Relaxed surfaces of Sc4Zr2Zn3Cu8Be12 (I4/mmm)

Miller indices refer to the conventional cell with roughly a = 7.8 Å, c = 11.3 Å. A slab's termination, or an adsorbate's site, needn't be the most stable one. Unless it was free, the lattice is the bulk crystal's, which may come from another functional.

A (001) slab (24 Be, 16 Cu, 8 Sc, 6 Zn and 4 Zr atoms), relaxed in LDA with the first 24 atoms held:
58
Lattice="7.7974 0 0 0 7.7974 0 0 0 24.7467" pbc="T T F"
Cu 3.899 1.987 10.105
Cu 1.987 3.899 10.105
Cu 5.81 3.899 10.105
Cu 3.899 5.81 10.105
Zn 3.899 0 11.617
Sc 1.641 1.641 11.617
Sc 6.156 1.641 11.617
Zn 0 3.899 11.617
Zn 3.899 3.899 11.617
Sc 1.641 6.156 11.617
Sc 6.156 6.156 11.617
Cu 3.899 1.987 13.13
Cu 1.987 3.899 13.13
Cu 5.81 3.899 13.13
Cu 3.899 5.81 13.13
Be 2.762 0 13.643
Be 5.036 0 13.643
Be 0 2.762 13.643
Be 0 5.036 13.643
Zr 0 0 13.833
Be 1.949 1.949 14.432
Be 5.848 1.949 14.432
Be 1.949 5.848 14.432
Be 5.848 5.848 14.432
Cu 1.832 0 7.618
Cu 5.965 0 7.618
Cu 0 1.832 7.618
Cu 0 5.965 7.618
Be 3.899 1.09 8.08
Be 1.09 3.899 8.08
Be 6.708 3.899 8.08
Be 3.899 6.708 8.08
Zr 3.899 3.899 8.226
Be 1.966 1.966 8.776
Be 5.832 1.966 8.776
Be 1.966 5.832 8.776
Be 5.832 5.832 8.776
Zr 0 0 9.559
Be 2.748 0 9.641
Be 5.05 0 9.641
Be 0 2.748 9.641
Be 0 5.05 9.641
Zr 3.899 3.899 15.092
Be 3.899 1.158 15.236
Be 1.158 3.899 15.236
Be 6.64 3.899 15.236
Be 3.899 6.64 15.236
Cu 1.925 0 15.722
Cu 5.872 0 15.722
Cu 0 1.925 15.722
Cu 0 5.872 15.722
Zn 0 0 17.149
Sc 2.205 2.205 17.213
Sc 5.592 2.205 17.213
Sc 2.205 5.592 17.213
Sc 5.592 5.592 17.213
Zn 3.899 0 17.287
Zn 0 3.899 17.287

A (110) slab (24 Be, 16 Cu, 8 Sc, 6 Zn and 4 Zr atoms), relaxed in LDA with the first 24 atoms held:
58
Lattice="7.8799 0 0 -0.164 7.8781 0 0 0 24.6754" pbc="T T F"
Cu 3.993 1.915 10.31
Cu 5.884 3.847 10.31
Cu 1.831 4.032 10.31
Cu 3.723 5.963 10.31
Be 3.94 0 11.662
Zr 6.297 1.55 11.662
Sc 1.624 1.658 11.662
Be -0.082 3.939 11.662
Zn 3.858 3.939 11.662
Sc 6.092 6.22 11.662
Zr 1.419 6.328 11.662
Cu 3.993 1.915 13.014
Cu 5.884 3.847 13.014
Cu 1.831 4.032 13.014
Cu 3.723 5.963 13.014
Be 5.066 0.022 13.615
Be 7.799 2.813 13.615
Be -0.083 5.066 13.615
Be 2.65 7.856 13.615
Sc 0 0 13.983
Zn 1.929 1.97 14.419
Be 5.869 1.97 14.419
Be 1.847 5.909 14.419
Zn 5.787 5.909 14.419
Cu 5.996 0.116 7.677
Cu 7.725 1.881 7.677
Cu -0.009 5.997 7.677
Cu 1.72 7.762 7.677
Be 3.96 1.075 8.217
Be 6.724 3.897 8.217
Be 0.992 3.982 8.217
Be 3.756 6.803 8.217
Sc 3.858 3.939 8.429
Zn 1.981 2.023 8.799
Zn 5.735 5.856 8.799
Be 5.857 1.981 8.923
Be 1.859 5.897 8.923
Sc 0 0 9.528
Be 5.087 0.005 9.774
Be 7.817 2.793 9.774
Be -0.101 5.086 9.774
Be 2.629 7.873 9.774
Sc 3.858 3.939 14.924
Be 3.947 1.182 15.227
Be 6.616 3.907 15.227
Be 1.1 3.971 15.227
Be 3.769 6.696 15.227
Cu 5.836 0.07 15.815
Cu 7.768 2.042 15.815
Cu -0.052 5.836 15.815
Cu 1.88 7.809 15.815
Zn 0 0 17.055
Be 3.94 0 17.053
Zr 5.51 2.321 17.11
Be -0.082 3.939 17.053
Zr 2.206 5.557 17.11
Sc 2.211 2.258 17.18
Sc 5.504 5.62 17.18

A (101) slab (24 Be, 16 Cu, 8 Sc, 6 Zn and 4 Zr atoms), relaxed in LDA with the first 22 atoms held:
58
Lattice="7.7974 0 0 -3.8987 6.8478 0 0 0 26.8259" pbc="T T F"
Cu -1.912 3.385 11.193
Cu 1.912 3.385 11.193
Cu 3.899 0.112 11.344
Be 3.899 2.315 11.836
Be 1.949 1.204 12.055
Be 5.848 1.204 12.055
Zn 0 4.628 12.055
Zn 3.899 4.628 12.055
Be 0 0.093 12.273
Cu 0 2.296 12.765
Cu -1.912 5.872 12.916
Cu 1.912 5.872 12.916
Sc 2.257 3.343 13.91
Sc 5.54 3.343 13.91
Zr 3.899 0.587 13.998
Be 1.137 0.743 14.106
Be 6.66 0.743 14.106
Be 3.899 5.646 14.143
Cu 0 4.783 14.487
Zn 0 2.408 15.26
Be -1.949 5.832 15.26
Be 1.949 5.832 15.26
Sc 1.667 1.03 7.549
Sc 6.131 1.03 7.549
Zr 3.899 4.926 7.689
Be 0 3.252 7.833
Be -1.147 5.131 7.822
Be 1.147 5.131 7.822
Cu 3.899 2.354 8.161
Be 1.964 3.424 8.845
Be 5.833 3.424 8.845
Zn 0 6.847 8.764
Cu 0 4.485 9.683
Be 2.746 1.655 10.01
Be 5.052 1.655 10.01
Be 3.899 3.636 9.976
Zr 0 1.819 10.057
Sc -2.261 5.915 10.144
Sc 2.261 5.915 10.144
Cu 0 0.036 15.989
Be 0 6.029 16.348
Be -1.135 4.088 16.378
Be 1.135 4.088 16.378
Zr 3.899 4.216 16.45
Sc 2.276 1.453 16.587
Sc 5.521 1.453 16.587
Cu -1.939 5.783 17.697
Cu 1.939 5.783 17.697
Cu 0 2.588 17.867
Be 0 4.732 18.13
Zn 0 0.217 18.372
Be -1.995 3.595 18.352
Be 1.995 3.595 18.352
Zn 3.899 0.151 18.636
Be 3.899 2.511 18.583
Cu 3.899 4.726 18.939
Cu 1.93 1.481 19.052
Cu 5.867 1.481 19.052

A (100) slab (36 Be, 24 Cu, 12 Sc, 9 Zn and 6 Zr atoms), relaxed in LDA with the first 29 atoms held:
87
Lattice="7.7974 0 0 0 11.2592 0 0 0 25.559" pbc="T T F"
Zn 0 0 11.399
Zn 3.899 0 11.399
Cu 1.987 1.512 11.399
Cu 5.81 1.512 11.399
Zr 3.899 3.414 11.399
Be 1.137 3.604 11.399
Be 6.66 3.604 11.399
Zn 0 5.63 11.399
Be 1.137 7.655 11.399
Be 6.66 7.655 11.399
Zr 3.899 7.845 11.399
Cu 1.987 9.747 11.399
Cu 5.81 9.747 11.399
Be 0 2.026 12.536
Be 0 9.233 12.536
Sc 2.257 5.63 13.04
Sc 5.54 5.63 13.04
Cu 3.899 1.512 13.31
Be 1.949 2.815 13.348
Be 5.848 2.815 13.348
Be 1.949 8.444 13.348
Be 5.848 8.444 13.348
Cu 3.899 9.747 13.31
Cu 0 4.117 13.386
Cu 0 7.142 13.386
Sc 1.641 0 13.656
Sc 6.156 0 13.656
Be 3.899 3.604 14.16
Be 3.899 7.655 14.16
Zn 3.899 0 7.387
Zn 3.899 5.63 7.428
Zn 0 5.63 7.51
Zr 0 2.172 7.583
Cu 1.936 4.188 7.628
Cu 5.862 4.188 7.628
Cu 1.936 7.071 7.628
Cu 5.862 7.071 7.628
Zr 0 9.087 7.583
Be 2.766 2.04 7.651
Be 5.032 2.04 7.651
Be 2.766 9.219 7.651
Be 5.032 9.219 7.651
Be 3.899 3.603 8.653
Be 3.899 7.656 8.653
Sc 1.628 0 9.086
Sc 6.169 0 9.086
Be 1.921 2.796 9.446
Be 5.877 2.796 9.446
Cu 0 4.102 9.439
Cu 0 7.157 9.439
Be 1.921 8.463 9.446
Be 5.877 8.463 9.446
Cu 3.899 1.494 9.513
Cu 3.899 9.765 9.513
Sc 2.275 5.63 9.792
Sc 5.522 5.63 9.792
Be 0 2.009 10.244
Be 0 9.25 10.244
Zn 0 5.63 15.248
Zn 3.899 0 15.297
Be 2.756 2.021 15.25
Be 5.042 2.021 15.25
Zr 0 2.16 15.322
Cu 1.939 4.131 15.307
Cu 5.859 4.131 15.307
Cu 1.939 7.128 15.307
Cu 5.859 7.128 15.307
Zr 0 9.099 15.322
Be 2.756 9.238 15.25
Be 5.042 9.238 15.25
Zn 3.899 5.63 15.39
Be 3.899 3.599 16.483
Be 3.899 7.66 16.483
Sc 1.641 0 17.007
Sc 6.156 0 17.007
Be 1.937 2.808 17.149
Be 5.86 2.808 17.149
Be 1.937 8.452 17.149
Be 5.86 8.452 17.149
Cu 3.899 1.52 17.188
Cu 0 4.171 17.156
Cu 0 7.088 17.156
Cu 3.899 9.739 17.188
Sc 2.114 5.63 17.553
Sc 5.683 5.63 17.553
Be 0 2.16 17.826
Be 0 9.099 17.826

A (001) slab (48 Be, 32 Cu, 16 Sc, 12 Zn and 8 Zr atoms), relaxed in LDA:
116
Lattice="7.7974 0 0 0 15.5948 0 0 0 26.2592" pbc="T T F"
Zn 0 3.881 7.449
Sc 1.761 1.718 7.626
Sc 6.037 1.718 7.626
Zn 3.899 3.859 7.585
Sc 1.783 6.028 7.551
Sc 6.015 6.028 7.551
Zn 3.899 7.929 7.584
Cu 3.899 1.941 9.061
Cu 1.982 3.893 9.065
Cu 5.816 3.893 9.065
Cu 3.899 5.787 9.078
Cu 3.899 9.858 9.073
Cu 2.08 11.7 9.12
Cu 5.717 11.7 9.12
Cu 3.899 13.527 9.105
Be 2.786 0.018 9.53
Be 5.012 0.018 9.53
Be 0 2.745 9.525
Be 0 5.043 9.507
Zr 0 7.767 9.63
Be 2.75 7.775 9.573
Be 5.048 7.775 9.573
Be 0 10.628 9.603
Be 0 12.789 9.586
Zr 0 0.038 9.666
Be 1.943 1.932 10.325
Be 5.854 1.932 10.325
Be 1.94 5.862 10.304
Be 5.858 5.862 10.304
Be 1.949 9.749 10.307
Be 5.848 9.749 10.307
Be 1.942 13.672 10.283
Be 5.855 13.672 10.283
Zr 3.899 3.878 10.985
Be 3.899 1.138 11.145
Be 1.129 3.899 11.122
Be 6.668 3.899 11.122
Be 3.899 6.657 11.14
Be 3.899 8.935 11.106
Be 1.153 11.707 11.132
Zr 3.899 11.705 11.065
Be 6.644 11.707 11.132
Be 3.899 14.473 11.108
Cu 0 1.905 11.619
Cu 0 5.901 11.594
Cu 1.887 7.804 11.607
Cu 5.91 7.804 11.607
Cu 0 9.674 11.583
Cu 0 13.717 11.588
Cu 1.896 15.593 11.607
Cu 5.901 15.593 11.607
Zn 0 0.005 13.13
Sc 2.255 2.251 13.13
Sc 5.543 2.251 13.13
Zn 0 3.911 13.13
Sc 2.254 5.551 13.13
Sc 5.544 5.551 13.13
Zn 0 7.79 13.13
Zn 3.899 7.801 13.13
Sc 2.247 10.045 13.13
Sc 5.551 10.045 13.13
Zn 0 11.693 13.13
Sc 2.245 13.347 13.13
Sc 5.553 13.347 13.13
Zn 3.899 15.589 13.13
Cu 0 1.905 14.64
Cu 0 5.901 14.665
Cu 1.887 7.804 14.652
Cu 5.91 7.804 14.652
Cu 0 9.674 14.676
Cu 0 13.717 14.671
Cu 1.896 15.593 14.652
Cu 5.901 15.593 14.652
Be 3.899 1.138 15.114
Be 1.129 3.899 15.137
Be 6.668 3.899 15.137
Be 3.899 6.657 15.119
Be 1.153 11.707 15.127
Be 6.644 11.707 15.127
Be 3.899 8.935 15.153
Zr 3.899 11.705 15.194
Be 3.899 14.473 15.151
Zr 3.899 3.878 15.275
Be 1.943 1.932 15.934
Be 5.854 1.932 15.934
Be 1.94 5.862 15.955
Be 5.858 5.862 15.955
Be 1.949 9.749 15.953
Be 5.848 9.749 15.953
Be 1.942 13.672 15.976
Be 5.855 13.672 15.976
Zr 0 0.038 16.593
Zr 0 7.767 16.629
Be 2.786 0.018 16.729
Be 5.012 0.018 16.729
Be 0 2.745 16.735
Be 2.75 7.775 16.686
Be 5.048 7.775 16.686
Be 0 10.628 16.657
Be 0 12.789 16.673
Be 0 5.043 16.753
Cu 2.08 11.7 17.139
Cu 5.717 11.7 17.139
Cu 3.899 1.941 17.198
Cu 1.982 3.893 17.195
Cu 5.816 3.893 17.195
Cu 3.899 5.787 17.181
Cu 3.899 9.858 17.186
Cu 3.899 13.527 17.154
Sc 1.761 1.718 18.633
Sc 6.037 1.718 18.633
Zn 3.899 3.859 18.674
Sc 1.783 6.028 18.708
Sc 6.015 6.028 18.708
Zn 3.899 7.929 18.675
Zn 0 3.881 18.81
